Relaxed point defects in Ba2GaSmS5 (Ima2)

Each is one defect in a periodic cell, named by the atoms that it adds and removes. Nearby atoms may have rearranged, and its site needn't be the most stable one. Unless it was free, the lattice is the bulk crystal's, which may come from another functional.

One interstitial Sm atom (Ba16Ga8S40Sm9, charge +2, atomic moments summing to 0.5 μB), loosely relaxed in r2SCAN:
73
Lattice="0 -8.2469 8.102 0 8.2469 8.102 -13.5887 0 0" pbc="T T T"
Ba -6.581 -0.038 0.119
Ba -0.152 -0.049 0.117
Ba -10.16 -1.176 2.567
S -5.314 -1.273 2.795
S -1.427 -1.277 2.805
S -12.151 1.337 2.8
S -8.191 1.343 2.823
Ba -3.369 1.285 2.754
Ba -6.604 -3.897 3.938
Ba -0.128 -3.904 3.938
S -3.367 -3.83 4.025
Ga -13.546 -0.004 3.999
Ga -6.78 -0.005 3.998
S -10.168 3.886 4.088
Ba -6.728 4.061 4.089
Ba -0.011 4.056 4.09
S -3.372 4.156 4.156
S -12.012 -1.113 5.17
S -8.306 -1.125 5.169
S -5.274 0.972 5.31
S -1.459 0.98 5.312
Sm -3.365 -1.339 5.439
Sm -10.159 1.351 5.404
Ba -3.365 -5.49 6.716
Ba -10.164 5.45 6.743
Ba -10.164 -2.791 6.89
S -5.308 -2.798 6.87
S -1.424 -2.796 6.87
S -12.127 2.746 6.929
S -8.188 2.744 6.919
Ba -3.369 2.719 6.881
S -5.317 5.44 7.047
S -1.419 5.433 7.043
S -12.091 -5.3 7.473
S -8.24 -5.303 7.482
S -3.365 8.048 7.932
Ba -13.526 -0.055 7.971
Ba -6.796 -0.058 7.973
S -10.158 0.204 7.999
S -3.366 -0.238 8.116
Ga -13.547 4.05 8.12
Ga -6.777 4.05 8.12
Ga -6.684 -3.924 8.27
Ga -0.051 -3.922 8.27
Sm -3.373 -2.792 9.31
S -5.169 -5.08 9.389
S -1.571 -5.07 9.391
Sm -10.16 2.619 9.413
S -5.209 3.136 9.418
S -1.526 3.135 9.417
S -8.336 5.043 9.388
S -11.994 5.051 9.39
Sm -3.372 5.485 9.413
S -12.183 -2.796 9.512
S -8.132 -2.784 9.509
Sm -10.171 -5.327 9.634
S -12.356 1.227 10.698
S -7.97 1.23 10.698
Ba -3.368 1.278 10.929
Ba -10.157 -1.181 10.96
S -5.063 -1.472 11.13
S -1.672 -1.483 11.123
Ga -6.631 -0.179 11.895
Ga -0.109 -0.185 11.889
S -10.168 3.449 12.339
S -12.351 -1.324 13.285
S -7.975 -1.318 13.293
S -5.693 1.339 13.344
S -1.05 1.327 13.339
Sm -3.365 -1.699 13.509
Sm -11.733 1.391 13.48
Sm -8.599 1.399 13.481
S -10.164 0.308 15.732

One interstitial Ga atom (Ba16Ga9S40Sm8, charge +3), loosely relaxed in r2SCAN:
73
Lattice="0 -8.2469 8.102 0 8.2469 8.102 -13.5887 0 0" pbc="T T T"
S -12.273 0.903 2.105
S -5.765 -1.308 2.569
Ba -3.5 1.24 2.767
Ba -9.829 -1.387 2.881
S -1.583 -1.392 2.964
S -8.32 1.417 3.221
Ga -13.548 -0.07 3.836
Ba -0.217 3.973 3.905
Ba -0.032 -4.145 4.079
S -3.585 -3.814 4.074
Ga -6.777 -0.019 4.121
S -10.645 3.647 4.117
S -11.935 -0.85 5.178
S -1.294 1.136 5.181
S -5.112 0.808 5.358
Sm -3.199 -1.382 5.538
S -8.176 -1.116 5.49
Sm -10.027 1.279 5.636
S -1.265 5.464 6.562
S -8.028 -5.341 6.652
Ba -3.552 -5.321 6.739
S -7.966 2.687 6.674
Ba -10.061 5.161 6.694
Ba -10.243 -2.867 6.814
S -1.212 -2.857 6.773
Ba -3.285 2.815 6.789
S -5.336 5.38 6.955
S -12.017 -5.597 7.101
S -5.254 -2.664 7.156
S -12.021 2.756 7.414
Ba -0.859 -8.139 8.047
Ga -6.765 4 8.045
Ga -13.559 4.337 8.001
S -3.624 7.912 8.046
S -9.591 -7.89 8.145
Ga -13.546 -4.225 8.07
Ga -6.789 -4.099 8.077
S -3.118 -0.237 8.128
Ba -13.473 -0.103 8.113
Ba -6.694 0.023 8.152
S -10.097 0.109 8.203
Ga -11.577 7.821 8.294
S -12.167 5.803 9.161
S -5.351 -5.233 9.34
S -1.622 -5.153 9.26
S -8.432 4.804 9.3
S -8.369 -3.238 9.422
S -12.133 -3.118 9.406
S -5.271 3.003 9.365
S -1.464 3.425 9.391
Sm -3.426 -2.766 9.481
Sm -10.215 -5.436 9.644
Sm -10.151 2.542 9.588
Sm -3.648 5.468 9.58
Ba -3.254 1.315 10.795
Ba -10.203 -1.39 10.934
S -5.351 -1.371 10.886
S -8.201 1.322 11.082
S -1.359 -1.355 11.193
S -12.096 1.171 11.179
Ba -6.684 -4.14 12.119
S -3.489 -3.966 12.083
Ga -6.754 -0.08 12.113
S -10.366 3.928 12.07
Ba -6.773 4.138 12.092
Ga -13.58 -0.007 12.417
S -5.155 0.904 13.291
Sm -3.452 -1.492 13.415
S -8.252 -1.141 13.378
S -1.518 1.257 13.392
Sm -10.062 1.509 13.469
S -11.967 -0.7 13.992
Ba -6.602 0.061 15.988

One interstitial Ga atom (Ba16Ga9S40Sm8, charge +2, atomic moments summing to 0.7 μB), relaxed in r2SCAN:
73
Lattice="0 -8.2469 8.102 0 8.2469 8.102 -13.5887 0 0" pbc="T T T"
Ba -6.34 -0.013 0.261
S -12.376 1.274 2.563
Ba -10.178 -1.288 2.797
Ba -3.256 1.332 2.793
S -5.353 -1.348 2.922
S -1.474 -1.331 3.024
S -8.27 1.323 2.988
Ba -6.772 -4.111 4.049
Ga -13.56 0.055 4.049
Ba -6.78 4.018 3.977
S -3.48 -3.929 4.063
Ga -6.785 -0.016 4.08
S -10.31 3.849 4.061
S -8.249 -1.108 5.347
S -11.952 -0.789 5.344
S -5.207 0.994 5.282
S -1.431 1.13 5.343
Sm -3.335 -1.39 5.452
Sm -10.04 1.38 5.533
S -1.197 -2.789 6.614
S -1.197 5.375 6.638
S -8.142 -5.583 6.707
Ba -3.318 -5.394 6.782
Ba -10.256 -2.806 6.829
S -8.069 2.884 6.771
Ba -3.404 2.852 6.802
Ba -10.236 5.349 6.777
S -5.335 -2.811 7.047
S -12.056 2.691 7.101
S -12.144 -5.476 7.23
S -5.162 5.501 7.245
Ba -0.009 -0.061 8.05
Ba -6.704 0.09 7.981
Ga -6.773 -4.259 8.067
Ga -0.035 -3.974 8.124
S -3.294 -0.287 8.084
Ga -13.559 4.12 8.05
Ga -6.747 4.121 8.14
Ba -13.577 8.097 8.052
S -10.047 -8.136 8.197
S -9.965 0.246 8.164
S -3.182 8 8.163
S -8.395 -3.368 9.311
S -1.583 3.221 9.317
S -12.125 5.264 9.305
S -5.289 -5.297 9.355
S -1.641 -4.86 9.382
S -12.12 -2.929 9.412
Sm -10.206 2.747 9.419
S -5.356 2.945 9.419
S -8.35 5.034 9.396
Sm -10.289 -5.497 9.592
Sm -3.594 -2.715 9.551
Sm -3.436 5.467 9.598
S -5.729 -1.278 10.65
S -12.371 1.378 10.73
Ba -3.355 1.254 10.832
Ba -10.005 -1.315 10.872
S -1.537 -1.418 11.084
S -8.433 1.396 11.37
Ga -0.036 -0.065 12.043
S -10.442 4.126 12.042
Ba -0.176 4.212 11.99
Ba 0 -4.17 12.084
Ga -6.741 0.035 12.125
S -3.62 -3.81 12.183
Sm -10.961 1.804 13.093
S -11.975 -0.912 13.303
S -5.138 0.87 13.424
S -1.394 1.061 13.406
Sm -3.229 -1.406 13.639
S -7.845 -1.33 13.641
Ga -8.902 0.477 14.453

S in place of one Ba atom (Ba15Ga8S41Sm8, charge +2), loosely relaxed in r2SCAN:
72
Lattice="0 -8.2469 8.102 0 8.2469 8.102 -13.5887 0 0" pbc="T T T"
Ba -0.05 0.001 0.148
Ba -10.15 -1.287 2.73
S -8.139 1.266 2.696
Ba -3.469 1.317 2.734
S -1.464 -1.254 2.893
S -12.105 1.334 2.867
S -5.411 -1.372 3.04
Ga -13.572 0.038 4.05
S -10.098 3.833 3.997
S -3.346 -3.911 4.073
Ba -0.032 -3.836 4.074
Ga -6.843 0.057 4.108
S -1.504 1.163 5.225
Sm -10.232 1.514 5.229
S -5.321 1.108 5.327
Sm -3.521 -1.338 5.409
S -12.061 -0.938 5.392
S -8.434 -0.758 5.449
S -0.87 5.554 6.58
Ba -10.259 5.414 6.719
Ba -3.361 -5.457 6.766
Ba -10.119 -2.836 6.796
S -5.411 -2.783 6.848
Ba -3.394 2.908 6.771
S -1.46 -2.712 6.901
S -8.222 -5.551 6.981
S -5.384 5.386 6.964
S -12.101 -5.33 7.224
S -11.977 2.589 7.188
S -8.402 2.565 7.187
Ba -0.289 0.125 7.94
Ga -0.115 -4.04 8.044
S -3.477 -0.179 8.028
Ga -13.513 4.135 8.049
Ba -6.802 8.149 8.027
Ga -6.815 -4.108 8.076
Ga -6.851 4.005 8.095
S -3.393 7.891 8.13
Ba -6.703 -0.046 8.208
S -10.849 -0.199 9.088
S -5.226 -5.059 9.324
S -8.296 -3.052 9.341
S -1.555 3.255 9.295
S -8.292 5.189 9.31
Sm -10.054 -5.573 9.388
S -1.529 -5.074 9.374
S -11.824 -3.23 9.434
S -5.288 3.075 9.404
S -12.053 5.161 9.401
Sm -3.416 -2.7 9.45
Sm -3.537 5.466 9.608
Sm -10.192 2.849 9.663
S -10.774 -1.643 10.489
S -1.243 -1.303 10.637
Ba -3.321 1.281 10.853
S -5.302 -1.319 10.973
S -8.184 1.374 11.009
S -12.208 1.793 11.396
Ga -13.57 0.08 11.882
Ba -0.042 -4.206 12.05
Ba -6.813 -4.002 12.054
S -3.34 -3.826 12.124
Ga -6.791 -0.032 12.122
S -10.046 3.994 12.203
Ba -6.744 4.041 12.171
S -11.746 -1.281 12.387
Sm -10.01 1.306 13.317
S -8.259 -1.074 13.397
S -5.229 0.956 13.413
S -1.411 0.738 13.473
Sm -3.383 -1.431 13.596
S -10.396 0.165 15.935

S in place of one Ba atom (Ba15Ga8S41Sm8, charge -2), loosely relaxed in r2SCAN:
72
Lattice="0 -8.2469 8.102 0 8.2469 8.102 -13.5887 0 0" pbc="T T T"
Ba -10.182 -1.308 2.707
S -8.117 1.31 2.834
Ba -3.407 1.316 2.786
S -5.309 -1.369 2.912
S -1.408 -1.35 2.861
S -12.154 1.327 2.875
Ga -13.583 -0.001 4.033
Ga -6.735 -0.012 4.033
S -10.134 3.773 4.019
S -3.349 -3.888 4.057
S -12.078 -1.062 5.295
S -8.283 -1.038 5.254
S -1.527 0.94 5.343
Sm -3.403 -1.383 5.438
S -5.257 0.946 5.384
Sm -10.178 1.35 5.382
Ba -10.12 -2.862 6.742
Ba -10.175 5.403 6.701
Ba -3.423 -5.409 6.804
S -12.207 2.819 6.825
Ba -3.377 2.844 6.781
S -8.215 -5.506 6.935
S -5.38 -2.785 6.929
S -8.162 2.776 6.918
S -12.107 -5.494 6.99
S -1.424 -2.725 7.019
S -5.326 5.514 6.965
S -1.47 5.523 7.019
Ga -0.045 -4.185 8.016
S -10.182 0.322 7.972
Ga -13.584 4.135 8.046
Ba -0.017 -8.202 8.13
S -10.136 -8.063 8.064
Ga -6.853 -4.096 8.12
S -3.385 -0.235 8.117
Ga -6.76 4.131 8.059
S -3.4 8.071 8.108
Ba -6.926 -0.081 8.166
Ba -13.462 0.06 8.183
S -11.858 -3.374 9.216
S -12.041 5.09 9.337
S -8.289 5.134 9.335
Sm -10.054 -5.588 9.432
S -5.283 -5.092 9.38
S -1.512 -5.111 9.408
S -8.367 -3.053 9.362
Sm -10.155 2.686 9.438
S -1.489 3.106 9.352
S -5.229 3.177 9.374
Sm -3.367 5.53 9.444
Sm -3.403 -2.719 9.482
S -11.835 -1.688 10.351
Ba -3.39 1.304 10.842
S -5.393 -1.324 10.933
S -8.17 1.417 10.977
S -12.185 1.451 11.072
S -1.579 -1.335 11.157
Ba -6.891 -3.991 12.098
Ba -13.35 -3.931 12.062
Ga -13.556 -0.024 12.137
Ga -6.825 -0.002 12.093
S -10.167 3.868 12.118
Ba -13.57 4.129 12.144
Ba -6.787 4.118 12.148
S -3.443 -3.89 12.161
Sm -10.189 1.215 13.318
S -8.286 -1.016 13.401
S -5.266 0.995 13.385
S -1.504 1.077 13.42
Sm -3.372 -1.36 13.513
S -12.149 -0.914 13.614
Ba -6.801 -0.015 16.157

S in place of one Ba atom (Ba15Ga8S41Sm8, charge -4), relaxed in r2SCAN:
72
Lattice="0 -8.2469 8.102 0 8.2469 8.102 -13.5887 0 0" pbc="T T T"
Ba -6.749 0.009 0.034
Ba -0.055 0.003 0.042
Ba -10.18 -1.439 2.703
Ba -3.406 1.314 2.808
S -5.306 -1.321 2.882
S -1.511 -1.324 2.919
S -12.17 1.34 2.923
S -8.215 1.33 2.95
Ga -6.77 -0.037 4.036
Ga -0.02 -0.018 4.021
S -10.196 3.853 4.017
S -3.402 -3.899 4.065
S -12.101 -1.171 5.193
S -8.262 -1.213 5.202
Sm -10.188 1.4 5.315
Sm -3.377 -1.426 5.423
S -5.243 0.852 5.4
S -1.527 0.898 5.387
S -8.001 2.806 6.699
Ba -3.4 2.872 6.736
Ba -3.393 -5.428 6.814
Ba -10.201 -2.915 6.773
S -12.343 2.809 6.752
Ba -10.184 5.306 6.82
S -1.405 -2.871 6.922
S -5.296 5.568 6.899
S -1.498 5.555 6.86
S -8.24 -5.519 6.994
S -5.355 -2.843 6.96
S -12.127 -5.539 7.051
S -10.18 0.184 7.766
Ba -13.493 -0.21 8.039
Ga -6.745 4.146 8.008
Ga -0.04 4.176 8.006
Ga -6.865 -4.132 8.139
S -3.363 -0.269 8.115
Ba -6.895 -0.188 8.056
S -3.389 8.143 8.113
S -10.166 -8.076 8.196
Ga -13.515 -4.135 8.165
S -8.373 -3.033 9.349
S -5.097 3.357 9.293
S -1.693 3.395 9.286
S -8.142 5.311 9.272
S -12.26 5.376 9.266
Sm -3.408 5.624 9.311
S -5.307 -5.135 9.407
S -1.503 -5.111 9.428
S -12.014 -3.021 9.366
Sm -10.187 -5.479 9.472
Sm -3.408 -2.767 9.509
Sm -10.22 1.877 9.938
S -12.975 1.528 10.598
S -7.477 1.557 10.612
Ba -3.358 1.333 10.797
S -5.314 -1.377 11.017
S -1.489 -1.421 11.06
S -10.213 -0.259 11.242
Ba -13.453 -3.969 12.116
S -3.439 -3.956 12.132
Ba -6.925 -3.944 12.092
Ga -13.571 0.007 12.111
Ga -6.812 0.039 12.095
Ba -6.714 4.163 12.1
Ba -0.069 4.165 12.092
S -10.234 3.59 12.19
Sm -3.402 -1.356 13.448
S -5.224 1.008 13.399
S -1.557 1 13.418
S -12.272 -1.009 13.62
S -8.104 -1.003 13.596
Sm -10.193 1.007 13.585

S in place of one Ba atom (Ba15Ga8S41Sm8, charge +1, atomic moments summing to 0.7 μB), relaxed in r2SCAN:
72
Lattice="0 -8.2469 8.102 0 8.2469 8.102 -13.5887 0 0" pbc="T T T"
Ba -0.044 -0.004 0.138
Ba -10.149 -1.285 2.732
S -8.216 1.334 2.799
Ba -3.456 1.3 2.76
S -1.487 -1.283 2.942
S -12.136 1.296 2.859
S -5.448 -1.335 3.01
S -10.201 3.862 3.989
Ba -6.772 -4.148 4.09
S -3.4 -3.921 4.084
Ba -0.046 -3.865 4.11
Ga 0 0.018 4.075
Ga -6.871 0.073 4.124
Sm -10.224 1.528 5.205
S -1.498 1.093 5.312
Sm -3.455 -1.356 5.437
S -12.047 -0.936 5.395
S -5.316 1.064 5.362
S -8.437 -0.798 5.467
S -0.733 5.578 6.484
Ba -10.323 5.437 6.707
Ba -3.38 -5.484 6.771
Ba -10.182 -2.861 6.813
Ba -3.391 2.883 6.759
S -12.138 -5.508 6.921
S -5.391 -2.779 6.912
S -8.224 -5.536 6.953
S -1.471 -2.792 6.961
S -5.344 5.403 6.974
S -8.385 2.597 7.131
S -11.988 2.559 7.207
Ga -13.585 -4.174 8.043
Ba -0.179 -0.032 8.041
Ga -13.51 4.137 8.02
Ba -6.836 8.163 8.041
Ga -6.833 -4.12 8.087
S -3.423 -0.201 8.06
Ga -6.841 4.028 8.065
S -3.334 7.842 8.115
Ba -6.711 -0.038 8.205
S -10.619 -0.102 9.132
Sm -10.191 -5.538 9.342
S -1.53 -5.211 9.303
S -5.264 -5.114 9.336
S -12.003 -3.252 9.334
S -8.348 -3.093 9.34
S -1.604 3.344 9.263
S -8.296 5.204 9.274
Sm -3.423 -2.742 9.431
S -5.311 3.064 9.39
S -12.072 5.175 9.397
Sm -10.189 2.867 9.635
Sm -3.589 5.473 9.615
S -10.394 -1.31 10.696
S -1.351 -1.322 10.811
S -5.343 -1.331 10.924
Ba -3.329 1.299 10.851
S -8.155 1.454 11.079
S -12.309 1.83 11.195
Ba -13.586 -4.191 11.923
Ga -13.563 0.114 11.888
Ba -6.864 -3.992 12.059
S -3.354 -3.868 12.112
Ga -6.798 -0.038 12.126
S -10.081 4.016 12.18
S -11.641 -1.073 12.439
Sm -10.097 1.369 13.332
S -8.261 -1.095 13.403
S -5.206 0.889 13.423
Sm -3.289 -1.441 13.546
S -1.395 0.795 13.475
S -10.324 0.165 16.009

S in place of one Ba atom (Ba15Ga8S41Sm8, charge -3, atomic moments summing to 0.7 μB), relaxed in r2SCAN:
72
Lattice="0 -8.2469 8.102 0 8.2469 8.102 -13.5887 0 0" pbc="T T T"
Ba -10.148 -1.417 2.693
S -5.485 -1.358 2.707
S -12.187 1.32 2.845
Ba -3.413 1.275 2.772
S -1.479 -1.348 2.884
S -8.203 1.33 2.914
Ga -6.782 -0.051 4.016
Ga -0.016 -0.008 3.999
S -10.212 3.847 4.002
S -3.433 -3.88 4.058
S -8.278 -1.176 5.225
S -12.074 -1.116 5.185
S -5.188 0.764 5.348
S -1.535 0.914 5.348
Sm -10.161 1.396 5.335
Sm -3.322 -1.442 5.469
S -7.905 2.769 6.543
S -12.343 2.789 6.721
Ba -3.374 -5.419 6.818
Ba -10.212 -2.839 6.837
Ba -3.44 2.84 6.751
Ba -10.179 5.29 6.756
S -1.353 -2.876 6.893
S -1.449 5.542 6.866
S -8.22 -5.458 6.977
S -5.339 -2.808 6.99
S -5.345 5.557 7.017
S -12.108 -5.535 7.122
S -10.165 0.31 7.829
Ba -13.472 -0.161 8.001
Ga -6.79 4.049 8.025
Ga -0.044 4.123 8.008
Ba -6.722 -8.152 8.095
S -3.303 -0.276 8.127
Ba -6.9 -0.108 8.059
S -3.364 8.105 8.091
Ba -0.001 8.206 8.108
S -10.125 -8.111 8.169
Ga -13.507 -4.114 8.204
Ga -6.852 -4.086 8.158
S -5.177 3.209 9.334
S -1.702 3.358 9.291
S -12.133 5.115 9.32
S -5.302 -5.143 9.391
S -1.526 -5.077 9.441
S -12.028 -2.977 9.407
S -8.362 -2.999 9.371
S -8.417 4.805 9.352
Sm -3.456 5.579 9.368
Sm -10.191 -5.47 9.498
Sm -3.414 -2.761 9.52
Sm -10.299 2.319 9.814
S -12.889 1.499 10.596
S -7.704 1.478 10.716
Ba -3.308 1.307 10.82
S -5.313 -1.339 11.013
S -1.502 -1.434 11.118
S -10.112 0.036 11.153
Ba -6.904 -3.944 12.05
Ba -13.478 -4.017 12.119
Ga -13.576 0.002 12.102
Ga -6.802 0.003 12.138
Ba -6.737 4.128 12.146
Ba -0.061 4.153 12.113
S -3.491 -3.951 12.164
S -10.29 3.683 12.263
S -5.225 1.033 13.389
S -1.512 1.007 13.441
Sm -3.401 -1.377 13.496
S -12.143 -0.97 13.499
S -8.145 -1.001 13.592
Sm -10.151 1.142 13.623

S in place of one Sm atom (Ba16Ga8S41Sm7, charge +1), loosely relaxed in r2SCAN:
72
Lattice="0 -8.2469 8.102 0 8.2469 8.102 -13.5887 0 0" pbc="T T T"
S -12.455 1.369 2.615
S -8.114 1.282 2.684
Ba -3.307 1.337 2.709
S -5.281 -1.293 2.898
Ba -10.227 -1.104 2.86
S -1.29 -1.407 2.96
S -3.393 -3.904 4.043
Ga -6.844 -0.003 4.023
Ga -0.053 0.151 4.028
S -10.255 4.024 3.965
Ba -6.756 -4.062 4.053
Ba -6.898 3.946 4.07
S -8.133 -1.331 5.242
S -5.267 1.005 5.259
Sm -3.338 -1.401 5.386
S -1.524 1.087 5.379
S -12.11 -0.616 5.69
S -10.773 1.024 6.273
S -0.912 -2.596 6.404
S -8.107 -5.461 6.716
Ba -10.185 -2.95 6.742
Ba -10.101 5.347 6.744
S -1.348 5.413 6.739
Ba -3.387 -5.407 6.764
Ba -3.497 2.871 6.786
S -5.236 -2.796 7.031
S -8.159 2.807 7.007
S -12.167 -5.504 7.074
S -11.89 2.579 7.146
S -5.367 5.55 7.054
Ba -6.698 -0.014 7.948
Ga -6.787 -4.18 8.026
Ga -0.003 -3.952 7.959
S -10.08 0.162 7.97
Ba -6.804 -8.19 8.122
S -10.196 -8.021 8.133
S -3.384 -0.308 8.116
S -3.264 8.016 8.079
Ga -6.83 4.149 8.162
Ga -0.213 4.303 8.212
Ba -0.254 -0.045 8.326
S -1.63 -4.8 9.24
S -12.017 5.013 9.238
S -8.326 -3.145 9.273
S -12.111 -2.958 9.303
S -1.567 3.037 9.333
S -5.306 -5.188 9.363
S -5.242 3.207 9.424
S -8.334 5.213 9.474
Sm -3.5 5.555 9.515
Sm -10.246 -5.471 9.626
Sm -3.628 -2.76 9.597
Sm -10.044 2.828 9.593
S -8.109 1.264 10.734
Ba -10.151 -1.356 10.912
S -12.129 1.211 10.869
Ba -3.488 1.266 10.873
S -5.468 -1.396 11.101
S -1.523 -1.349 11.071
Ba -13.571 -4.056 12.027
Ga -13.58 -0.033 12.13
S -10.32 3.876 12.14
Ba -0.037 3.869 12.067
S -3.472 -3.911 12.18
Ga -6.834 0.057 12.162
S -12.066 -1.017 13.442
S -5.265 0.995 13.439
S -1.472 1.085 13.366
Sm -3.481 -1.382 13.524
S -8.358 -0.881 13.47
Sm -10.252 1.35 13.672
Ba -13.574 -0.02 16.12

S in place of one Sm atom (Ba16Ga8S41Sm7, charge -1), relaxed in r2SCAN:
72
Lattice="0 -8.2469 8.102 0 8.2469 8.102 -13.5887 0 0" pbc="T T T"
S -8.011 1.217 2.492
S -12.31 1.323 2.662
Ba -3.454 1.275 2.735
S -5.288 -1.379 2.919
S -1.542 -1.335 2.916
Ba -10.206 -1.12 2.931
Ga -13.57 -0.004 3.98
Ga -6.825 -0.036 3.969
Ba -6.818 -4.115 4.058
Ba -0.022 -4.076 4.081
S -3.41 -3.927 4.068
Ba -0.083 3.988 4.121
S -9.974 3.754 4.178
S -12.314 -1.31 5.237
S -8.107 -1.327 5.232
S -8.985 2.25 5.23
S -5.408 1.097 5.292
S -1.496 1.061 5.256
Sm -3.389 -1.405 5.385
Ba -3.394 -5.421 6.789
Ba -10.233 -2.737 6.805
Ba -3.411 2.81 6.783
S -8.208 -5.485 6.887
Ba -10.293 5.508 6.931
S -5.385 5.456 6.869
S -1.465 5.461 6.939
S -12.171 -5.473 6.955
S -5.316 -2.744 6.995
S -12.166 2.863 7.028
S -1.448 -2.772 7.062
S -8.533 2.922 7.145
S -10.213 -8.043 8.01
Ga -6.798 -4.128 8.041
S -3.382 -0.198 8.039
Ba -6.878 -0.043 8.042
Ba -13.499 0.078 7.963
Ga -13.575 4.162 8.142
Ga -6.78 4.251 8.111
S -3.429 8.013 8.066
Ba -0.03 8.22 8.095
Ga -13.578 -4.158 8.165
S -10.227 0.165 8.269
S -5.239 -5.096 9.313
S -5.345 3.074 9.322
Sm -10.169 -5.656 9.374
S -1.571 -5.135 9.387
S -8.337 -3.183 9.354
Sm -3.398 -2.729 9.396
S -1.562 3.178 9.396
S -8.361 5.108 9.417
S -12.008 -3.295 9.534
Sm -10.352 2.71 9.495
S -12.154 5.294 9.465
Sm -3.385 5.511 9.454
Ba -3.404 1.279 10.802
Ba -10.173 -1.28 10.851
S -5.424 -1.315 10.864
S -1.462 -1.402 11.006
S -12.244 1.364 11.03
S -8.273 1.379 11.05
Ba -6.672 -4.144 12.013
S -3.422 -3.886 12.128
Ga -6.822 -0.015 12.104
Ga -0.041 -0.044 12.115
S -10.25 3.878 12.15
S -12.106 -1.082 13.358
S -8.31 -1.069 13.398
S -5.262 0.968 13.368
S -1.54 0.966 13.416
Sm -3.347 -1.39 13.5
Sm -10.209 1.409 13.469
Ba -6.765 -0.034 16.082

S in place of one Sm atom (Ba16Ga8S41Sm7, charge -3), loosely relaxed in r2SCAN:
72
Lattice="0 -8.2469 8.102 0 8.2469 8.102 -13.5887 0 0" pbc="T T T"
S -12.651 1.093 2.375
S -7.904 1.32 2.619
Ba -3.353 1.25 2.75
Ba -10.196 -1.012 2.946
S -5.264 -1.326 2.95
S -1.648 -1.441 3.095
Ba -13.56 -4.073 4.037
Ba -6.817 -4.038 3.979
Ga -0.032 -0.087 3.988
Ga -6.81 -0.019 4.038
S -3.486 -3.969 4.13
Ba -6.608 3.966 4.065
Ba -0.098 3.955 4.084
S -9.74 4.193 4.201
S -10.862 2.465 4.255
S -12.272 -1.312 5.247
S -8.096 -1.333 5.261
S -5.304 1.033 5.338
S -1.429 1.077 5.324
Sm -3.404 -1.408 5.432
S -7.965 -5.44 6.606
S -12.308 -5.44 6.737
Ba -3.393 -5.438 6.792
Ba -10.186 -2.874 6.775
Ba -3.379 2.796 6.846
S -1.402 5.353 6.832
S -5.362 5.413 6.917
S -1.456 -2.733 7.041
Ba -10.19 5.482 7.015
S -5.279 -2.716 7.08
S -8.274 2.8 7.152
S -12.112 2.873 7.261
Ga -6.767 -4.178 8.031
Ba -13.456 0.034 7.992
Ba -6.92 -0.008 8.02
S -10.121 -7.854 8.083
Ga -0.003 -4.168 8.087
S -3.359 -0.175 8.104
S -3.341 7.963 8.101
S -10.195 0.066 8.222
Ga -6.857 4.165 8.167
Ga -13.555 4.221 8.251
S -5.203 -5.132 9.328
S -8.318 -3.247 9.326
S -1.607 -5.057 9.353
Sm -3.39 -2.731 9.411
Sm -10.154 2.569 9.386
S -5.267 3.172 9.413
S -8.211 5.444 9.425
S -12.043 -3.283 9.464
S -1.569 3.224 9.466
Sm -3.442 5.484 9.512
S -12.25 5.571 9.451
Sm -10.264 -5.572 9.808
Ba -3.414 1.252 10.839
Ba -10.156 -1.292 10.859
S -12.218 1.328 10.944
S -5.38 -1.433 10.99
S -1.409 -1.443 11.016
S -8.128 1.319 10.964
S -10.208 3.832 12.038
S -3.382 -3.973 12.141
Ga -6.769 -0.052 12.149
Ga -13.58 -0.045 12.105
S -12.026 -1.018 13.392
S -8.327 -0.988 13.443
S -5.184 0.849 13.432
S -1.558 0.93 13.367
Sm -3.379 -1.473 13.508
Sm -10.151 1.435 13.56
Ba -0.06 -0.122 16.006
Ba -6.772 -0.025 16.161

S in place of one Sm atom (Ba16Ga8S41Sm7, charge -5), loosely relaxed in r2SCAN:
72
Lattice="0 -8.2469 8.102 0 8.2469 8.102 -13.5887 0 0" pbc="T T T"
S -13.045 1.383 2.403
S -5.432 -1.347 2.598
Ba -3.166 1.241 2.745
S -7.951 1.251 2.669
Ba -10.182 -1.287 3.012
S -1.689 -1.407 3.077
Ga -6.766 -0.128 3.976
Ba -6.785 3.952 3.982
S -3.459 -3.985 4.138
Ba -0.075 4.113 4.144
Ga -12.813 0.468 4.465
S -10.75 1.277 4.697
S -12.418 -1.611 5.236
S -7.999 -1.491 5.226
S -5.167 0.87 5.221
Sm -3.244 -1.434 5.417
S -1.211 1.14 5.449
S -12.566 -5.41 6.618
S -7.996 -5.39 6.615
S -5.599 5.49 6.689
Ba -3.336 -5.421 6.811
Ba -3.402 2.808 6.787
Ba -10.189 -2.914 6.857
S -1.476 5.386 6.899
Ba -10.157 5.462 6.885
S -5.183 -2.793 7.034
S -8.16 2.719 6.997
S -1.482 -2.609 7.151
S -12.052 2.927 7.221
Ba -6.884 -0.136 7.886
Ga -6.75 -4.162 8.036
S -3.354 8.015 8.047
Ba -6.773 -8.163 8.062
Ga -0.017 -4.095 8.118
S -3.472 -0.127 8.109
Ba -13.438 0.069 8.089
Ga -6.823 4.131 8.071
S -10.266 -7.812 8.237
S -10.224 0.058 8.174
Ga -13.539 4.212 8.215
S -5.224 -5.198 9.333
S -8.144 -2.989 9.283
Sm -10.02 2.547 9.338
S -5.152 3.322 9.331
S -1.691 -4.873 9.373
Sm -3.445 -2.68 9.42
S -1.534 3.132 9.394
S -8.353 5.144 9.389
S -12.3 5.633 9.385
S -12.015 -3.321 9.476
Sm -3.327 5.561 9.545
Sm -10.477 -5.771 10.394
S -7.839 1.306 10.604
Ba -3.481 1.281 10.819
S -1.39 -1.395 10.934
Ba -10.117 -1.216 10.867
S -12.189 1.344 10.955
S -5.357 -1.44 11.142
S -10.163 3.732 12.047
Ba -6.756 4.125 12.036
Ba -0.05 4.165 12.01
S -3.372 -3.959 12.15
Ga -6.789 0.045 12.135
Ga -0.012 -0.007 12.082
S -9.915 -3.86 12.197
S -1.623 0.897 13.328
S -12.095 -0.991 13.422
S -5.215 0.961 13.432
Sm -3.469 -1.453 13.51
S -8.431 -0.662 13.471
Sm -10.337 1.478 13.772
Ba -0.073 -0.109 16.053
